Relaxed structures from a DFT study of CO adsorbed on fluorinated α-Al2O3(0001), with 15.3 bridging F per nm²

They can include metastable forms and reference structures, such as a clean host or a free molecule. Learned potentials proposed many of the starting structures, and made any amorphous part.

A slab (Al42CF42O43), relaxed in r2SCAN+rVV10 with the first 28 atoms held:
128
Lattice="12.5758 0 0 -6.2879 10.891 0 0 0 23" pbc="T T F"
F 10.91 0.639 5
F 1.387 1.123 5.001
F 3.873 1.349 5.001
F 6.419 2.195 5.001
F 9.472 2.679 5
F -0.618 2.905 5
F 1.928 3.751 5
F 4.981 4.235 5
F 7.466 4.461 5
F -2.563 5.307 5
F 0.489 5.791 5
F 2.975 6.017 5
F 5.521 6.863 5
F -4.002 7.347 5
F -1.516 7.573 5
F 1.03 8.419 5.001
F 4.082 8.903 5
F 6.568 9.129 5
F -3.462 9.975 5
F -0.409 10.459 5
F 2.077 10.684 5
Al 5.391 1.038 5.824
Al 0.899 2.593 5.824
Al 8.984 4.149 5.824
Al 4.492 5.705 5.824
Al 0.001 7.261 5.824
Al -4.49 8.817 5.824
Al 3.594 10.373 5.824
Al 2.696 0.519 6.153
Al 10.78 2.075 6.152
Al 6.289 3.631 6.153
Al 1.797 5.186 6.152
Al -2.694 6.742 6.152
Al 5.391 8.298 6.152
Al 0.899 9.854 6.153
O 4.28 0.076 7.066
O 6.778 0.556 7.066
O 9.605 0.924 7.066
O -0.212 1.632 7.066
O 2.287 2.112 7.066
O 5.114 2.48 7.066
O 7.873 3.188 7.066
O 10.371 3.668 7.066
O 0.622 4.036 7.066
O 3.382 4.744 7.066
O 5.88 5.224 7.066
O 8.707 5.592 7.066
O -1.11 6.3 7.066
O 1.389 6.78 7.066
O 4.215 7.148 7.066
O 6.975 7.856 7.066
O -3.103 8.335 7.066
O -0.276 8.703 7.066
O 2.483 9.412 7.066
O 4.982 9.891 7.066
O -4.768 10.259 7.066
Al 0.001 0 7.881
Al 8.085 1.556 7.881
Al 3.594 3.112 7.881
Al -0.898 4.668 7.88
Al 7.187 6.224 7.881
Al 2.696 7.78 7.881
Al -1.796 9.335 7.881
Al 5.391 1.038 8.426
Al 0.899 2.593 8.425
Al 8.983 4.149 8.426
Al 4.493 5.705 8.425
Al 0.001 7.261 8.426
Al -4.491 8.816 8.425
Al 3.594 10.373 8.426
O 8.362 0.113 9.242
O 11.189 0.483 9.242
O 1.113 0.961 9.241
O 3.87 1.669 9.242
O 6.697 2.038 9.242
O 9.197 2.517 9.242
O -0.621 3.225 9.242
O 2.206 3.594 9.242
O 4.705 4.073 9.242
O 7.463 4.78 9.242
O -2.286 5.151 9.241
O 0.214 5.629 9.241
O 2.972 6.336 9.241
O 5.799 6.706 9.242
O 8.299 7.185 9.242
O -1.52 7.892 9.242
O 1.307 8.262 9.242
O 3.807 8.741 9.242
O 6.565 9.448 9.242
O -3.184 9.817 9.241
O -0.684 10.296 9.242
Al 2.696 0.518 10.161
Al 10.78 2.075 10.164
Al 6.288 3.63 10.164
Al 1.798 5.187 10.16
Al -2.694 6.743 10.163
Al 5.39 8.298 10.163
Al 0.899 9.854 10.163
Al 0.001 0 10.475
Al 8.086 1.556 10.477
Al 3.594 3.112 10.477
Al -0.899 4.668 10.475
Al 7.187 6.223 10.476
Al 2.696 7.78 10.476
Al -1.796 9.336 10.476
F 7.057 0.401 11.311
F 9.601 1.242 11.31
F -0.482 1.469 11.31
F 2.562 1.956 11.307
F 5.108 2.798 11.311
F 7.599 3.025 11.311
F -1.926 3.513 11.31
F 0.617 4.355 11.309
F 3.106 4.58 11.311
F 6.158 5.069 11.311
F 8.702 5.91 11.31
F -1.383 6.136 11.31
F 1.667 6.624 11.31
F 4.21 7.466 11.31
F 6.701 7.692 11.31
F -2.825 8.181 11.311
F -0.281 9.022 11.311
F 2.21 9.248 11.311
F 5.26 9.736 11.311
F -4.773 10.578 11.311
F -2.282 10.804 11.31
O 1.86 3.12 13.997
C 0.741 3.012 14.054

A slab (Al42CF42O43), relaxed in r2SCAN+rVV10 with the first 28 atoms held:
128
Lattice="12.5758 0 0 -6.2879 10.891 0 0 0 23" pbc="T T F"
F 10.91 0.639 5
F 1.387 1.123 5.001
F 3.873 1.349 5.001
F 6.419 2.195 5.001
F 9.472 2.679 5
F -0.618 2.905 5
F 1.928 3.751 5
F 4.981 4.235 5
F 7.466 4.461 5
F -2.563 5.307 5
F 0.489 5.791 5
F 2.975 6.017 5
F 5.521 6.863 5
F -4.002 7.347 5
F -1.516 7.573 5
F 1.03 8.419 5.001
F 4.082 8.903 5
F 6.568 9.129 5
F -3.462 9.975 5
F -0.409 10.459 5
F 2.077 10.684 5
Al 5.391 1.038 5.824
Al 0.899 2.593 5.824
Al 8.984 4.149 5.824
Al 4.492 5.705 5.824
Al 0.001 7.261 5.824
Al -4.49 8.817 5.824
Al 3.594 10.373 5.824
Al 2.696 0.519 6.153
Al 10.78 2.075 6.152
Al 6.289 3.631 6.153
Al 1.797 5.186 6.152
Al -2.694 6.742 6.152
Al 5.391 8.298 6.152
Al 0.899 9.854 6.152
O 4.28 0.076 7.066
O 6.778 0.556 7.066
O 9.605 0.924 7.066
O -0.212 1.632 7.066
O 2.287 2.112 7.066
O 5.114 2.48 7.066
O 7.873 3.188 7.066
O 10.371 3.668 7.066
O 0.622 4.036 7.066
O 3.382 4.744 7.066
O 5.88 5.224 7.066
O 8.707 5.592 7.066
O -1.11 6.3 7.066
O 1.389 6.779 7.066
O 4.215 7.147 7.066
O 6.975 7.856 7.066
O -3.103 8.336 7.066
O -0.276 8.703 7.066
O 2.483 9.412 7.066
O 4.982 9.891 7.066
O -4.768 10.259 7.066
Al 0.001 0 7.881
Al 8.085 1.556 7.881
Al 3.594 3.112 7.881
Al -0.897 4.668 7.881
Al 7.187 6.224 7.881
Al 2.696 7.779 7.88
Al -1.796 9.335 7.881
Al 5.39 1.038 8.426
Al 0.9 2.593 8.425
Al 8.983 4.149 8.426
Al 4.493 5.705 8.426
Al 0.001 7.261 8.425
Al -4.491 8.817 8.426
Al 3.594 10.372 8.425
O 8.362 0.113 9.242
O 11.189 0.483 9.241
O 1.113 0.961 9.242
O 3.87 1.669 9.242
O 6.697 2.038 9.242
O 9.197 2.517 9.241
O -0.621 3.224 9.241
O 2.206 3.594 9.242
O 4.706 4.073 9.242
O 7.463 4.78 9.242
O -2.285 5.15 9.242
O 0.214 5.629 9.242
O 2.972 6.336 9.241
O 5.799 6.706 9.242
O 8.299 7.185 9.242
O -1.519 7.892 9.242
O 1.308 8.262 9.242
O 3.807 8.741 9.242
O 6.565 9.448 9.242
O -3.184 9.818 9.242
O -0.684 10.296 9.241
Al 2.696 0.519 10.163
Al 10.781 2.075 10.161
Al 6.289 3.631 10.163
Al 1.797 5.186 10.163
Al -2.694 6.742 10.163
Al 5.39 8.298 10.164
Al 0.898 9.854 10.16
Al 0.001 0 10.476
Al 8.085 1.556 10.477
Al 3.594 3.112 10.476
Al -0.898 4.668 10.476
Al 7.187 6.224 10.477
Al 2.696 7.778 10.475
Al -1.796 9.335 10.476
F 7.057 0.4 11.31
F 9.602 1.241 11.308
F -0.485 1.468 11.311
F 2.565 1.957 11.311
F 5.109 2.798 11.31
F 7.6 3.024 11.311
F -1.926 3.512 11.31
F 0.617 4.354 11.31
F 3.108 4.58 11.31
F 6.158 5.069 11.31
F 8.702 5.91 11.31
F -1.383 6.136 11.31
F 1.667 6.625 11.31
F 4.21 7.466 11.31
F 6.701 7.693 11.31
F -2.824 8.18 11.311
F -0.281 9.022 11.31
F 2.21 9.247 11.31
F 5.258 9.738 11.309
F -4.772 10.578 11.311
F -2.281 10.804 11.31
O 8.814 0.093 13.988
C 3.274 10.145 14.059
